Crystal record: BaLaCu4 (P6/mmm)

BaLaCu4 was derived from BaLaZn4 (P6/mmm; itself a constructed crystal) by replacing Zn by Cu.

Method
r2SCAN: meta-GGA DFT (our DFT code), gave the structure
HSE06: hybrid DFT (our DFT code), relaxed for itself

Computing times, on virtual CPUs of a shared Intel Xeon server
Method | k-points | One run
r2SCAN (our DFT code) | 9×9×5 | 55 s on 1 CPU
r2SCAN+D4 (VASP) | 9×9×5 | not given
HSE06 (our DFT code) | 7×7×4 | 52 s on 4 CPUs
HSE12s (our DFT code) | 7×7×4 | 66 s on 4 CPUs
One run is the wall time to compute the 6-atom cell from scratch, at fixed geometry with those k-points, plus any analysis of its bands, orbitals and charges, which differs between methods.

The plasma energy is the unscreened one, from the bands' slopes on the Fermi surface, which was sampled on a fine grid of its own, and not on the k-mesh. It is not the plasmon's energy, which is shifted by transitions between bands. Among metals that have been measured, Drude fits to optical data mostly come within 10% of such values for simple and noble metals. They are up to about 40% lower for transition metals and their compounds, and lower still for strongly correlated ones. The mean over directions is a root mean square, and can be far from the value in any one direction: here the values in the basal plane and along c differ by a factor of up to 1.8. The resistivity is only the part that phonons cause in a perfect, ordered crystal, by the Boltzmann equation with harmonic phonons and no thermal expansion. In tests, half of 74 compounds measured 1.1 to 2 times r2SCAN's value, or 1.2 to 2.1 times PBEsol's, in part from their defects. A quarter measured more, carbides often several times as much, and a few about a third less than was computed. The mean over directions is the inverse of the mean conductivity, and is near a polycrystal's value. HSE06 tends to make a metal's bands too wide and its moments too large, so a GGA is often nearer to measurement.

Properties
Method | Formation energy (eV/atom) | Volume per atom (Å³) | Resistivity from phonons at 300 K (mean over directions), in μΩ cm | Drude plasma energy (mean over directions), in eV
r2SCAN | −0.101 | 22.58 | 36.3 | 4.01
HSE06 | −0.120 | 23.44 | n/a | n/a

It has no band gap in r2SCAN. It has none in HSE06 or HSE12s either.

Stability
At 0 K, r2SCAN finds no imaginary vibration in a supercell of 108 atoms.

Structure
data_BaLaCu4
_symmetry_space_group_name_H-M 'P6/mmm'
_symmetry_Int_Tables_number 191
_cell_length_a 4.359
_cell_length_b 4.359
_cell_length_c 8.233
_cell_angle_alpha 90
_cell_angle_beta 90
_cell_angle_gamma 120
loop_
_atom_site_label
_atom_site_fract_x
_atom_site_fract_y
_atom_site_fract_z
Cu1 0.3333 0.6667 0.283
Ba1 0 0 0
La1 0 0 0.5